Relaxed crystal structures

Ca3SbCl3 (Pm-3m), relaxed in r2SCAN+rVV10:
{"group": "Pm-3m", "cell": {"a": 5.917}, "sites": [["Ca", "3c", 0, 0.5, 0.5], ["Sb", "1b", 0.5, 0.5, 0.5], ["Cl", "3d", 0.5, 0, 0]]}

CaCl2 (Pnnm), relaxed in r2SCAN+rVV10:
{"group": "Pnnm", "cell": {"a": 6.156, "b": 6.459, "c": 4.129}, "sites": [["Ca", "2a", 0, 0, 0], ["Cl", "4g", 0.2625, 0.3411, 0]]}

CaCl2 (Pbca), relaxed in r2SCAN+rVV10:
{"group": "Pbca", "cell": {"a": 12.935, "b": 6.87, "c": 6.622}, "sites": [["Ca", "8c", 0.1121, 0.4548, 0.2718], ["Cl", "8c", 0.2049, 0.1136, 0.1531], ["Cl", "8c", 0.9697, 0.2643, 0.002]]}

CaCl2 (Pnma), relaxed in r2SCAN+rVV10:
{"group": "Pnma", "cell": {"a": 7.216, "b": 4.355, "c": 8.627}, "sites": [["Ca", "4c", 0.2436, 0.25, 0.1055], ["Cl", "4c", 0.1418, 0.25, 0.4215], ["Cl", "4c", 0.0145, 0.25, 0.8389]]}

CaCl2 (Fm-3m), relaxed in r2SCAN+rVV10:
{"group": "Fm-3m", "cell": {"a": 6.663}, "sites": [["Ca", "4a", 0, 0, 0], ["Cl", "8c", 0.25, 0.25, 0.25]]}

CaCl2 (Fm-3m), relaxed in HSE06:
{"group": "Fm-3m", "cell": {"a": 6.72}, "sites": [["Ca", "4a", 0, 0, 0], ["Cl", "8c", 0.25, 0.25, 0.25]]}

SbCl3 (Pnma), relaxed in r2SCAN+rVV10:
{"group": "Pbnm", "cell": {"a": 6.263, "b": 7.929, "c": 9.096}, "sites": [["Sb", "4c", 0.0205, 0.9803, 0.25], ["Cl", "4c", 0.6562, 0.0624, 0.25], ["Cl", "8d", 0.1313, 0.1792, 0.0652]]}

Ca3SbCl9 (Pm-3m), relaxed in r2SCAN+rVV10:
{"group": "Pm-3m", "cell": {"a": 6.77}, "sites": [["Sb", "1a", 0, 0, 0], ["Ca", "3c", 0, 0.5, 0.5], ["Cl", "8g", 0.2379, 0.2379, 0.2379], ["Cl", "1b", 0.5, 0.5, 0.5]]}

Ca12SbCl27 (R-3), relaxed in r2SCAN+rVV10:
{"group": "R-3", "cell": {"a": 17.048, "c": 11.65}, "sites": [["Sb", "3a", 0, 0, 0], ["Ca", "18f", 0.0718, 0.3058, -0.0031], ["Ca", "18f", 0.1233, 0.1749, 0.3475], ["Cl", "3b", 0, 0, 0.5], ["Cl", "6c", 0, 0, 0.2347], ["Cl", "18f", 0.1244, 0.1775, 0.0796], ["Cl", "18f", 0.1358, 0.1913, 0.5911], ["Cl", "18f", 0.0797, 0.3071, 0.2481], ["Cl", "18f", 0.0731, 0.3052, 0.752]]}

CaCl2 (P-62m), relaxed in r2SCAN+rVV10:
{"group": "P-62m", "cell": {"a": 7.377, "c": 4.231}, "sites": [["Ca", "1b", 0, 0, 0.5], ["Ca", "2c", "1/3", "2/3", 0], ["Cl", "3f", 0.2579, 0, 0], ["Cl", "3g", 0.5933, 0, 0.5]]}
